Relaxed structures: Al0.3125Ga0.6875As/AlAs0.5P0.5 on GaAs(001)

Each layer is strained to the substrate's lattice, and an alloy is one quasirandom cell.

A superlattice of the two layers (Al33As38Ga15P10), relaxed in r2SCAN:
96
Lattice="7.9917 0 0 0 7.9917 0 0 0 33.3895" pbc="T T T"
Ga 3.994 4.031 0.72
Al 7.989 4.001 0.743
Al 0.008 7.987 0.735
Al 3.986 7.95 0.708
As 2.001 4.002 2.143
As 5.987 3.999 2.142
As 2.005 7.984 2.139
As 5.985 7.987 2.123
Ga 2.007 1.997 3.549
Al 5.983 1.992 3.542
Ga 2 5.994 3.56
Ga 5.991 5.996 3.55
As 7.988 1.997 4.949
As 3.998 1.996 4.966
As 3.998 5.995 4.967
As 7.989 5.994 4.963
Ga 0.001 0.001 6.371
Ga 0 3.994 6.369
Ga 3.995 3.996 6.374
Ga 3.994 7.99 6.376
As 1.997 0.002 7.785
As 5.994 0 7.784
As 1.996 3.993 7.784
As 5.995 3.994 7.783
Al 1.996 1.998 9.196
Ga 5.993 1.998 9.196
Ga 1.998 5.993 9.19
Ga 5.994 5.992 9.193
As 0.001 1.996 10.609
As 3.994 1.993 10.607
As 0.001 5.996 10.607
As 3.996 5.998 10.608
Al 4.003 0.001 12.026
Ga 3.997 3.996 12.013
Al 7.988 3.998 12.008
Al 7.986 7.991 12.02
As 1.997 0.002 13.421
As 5.997 0.004 13.442
As 1.994 3.995 13.419
As 5.997 3.993 13.424
Ga 1.995 1.999 14.839
Ga 2.001 5.994 14.829
Ga 5.993 5.984 14.842
Al 5.999 2.007 14.852
As 0.005 2.009 16.27
As 3.993 2.008 16.251
As 0.008 5.985 16.251
As 3.989 5.987 16.252
Al 3.991 0.002 17.641
Al 0.043 4.008 17.688
Al 3.955 3.996 17.673
Al 0.005 7.982 17.655
P 2.006 4.006 19.042
As 5.988 4.005 19.052
As 2.005 7.983 19.06
As 5.987 7.983 19.057
Al 5.992 2.001 20.45
Al 2.001 2.05 20.4
Al 2.038 5.943 20.434
Al 5.953 5.991 20.481
As 0.017 2.014 21.833
As 3.98 2.013 21.834
As 0.015 5.978 21.828
P 3.98 5.978 21.818
Al 3.993 4.046 23.213
Al 3.948 7.941 23.168
Al 0.051 7.989 23.216
Al 0.003 4 23.262
P 2.013 4.011 24.553
P 5.978 4.012 24.552
P 2.015 7.976 24.555
As 5.98 7.978 24.552
Al 2.046 2.001 25.846
Al 5.945 2.047 25.891
Al 5.991 5.946 25.934
Al 2.002 5.99 25.89
As 0.015 2.013 27.23
P 3.98 2.014 27.229
P 0.016 5.977 27.225
P 3.981 5.979 27.227
Al 3.992 7.989 28.518
Al 0.052 4.046 28.613
Al 3.946 3.999 28.567
Al 0.003 7.941 28.565
As 5.979 4.013 29.945
As 5.976 7.974 29.948
P 2.015 4.014 29.964
As 2.015 7.976 29.953
Al 2 2.041 31.296
Al 5.992 2.002 31.328
Al 2.054 5.954 31.35
Al 5.938 5.989 31.383
As 0.009 2.004 32.722
As 3.987 2 32.723
As 0.009 5.989 32.717
P 3.986 5.986 32.741
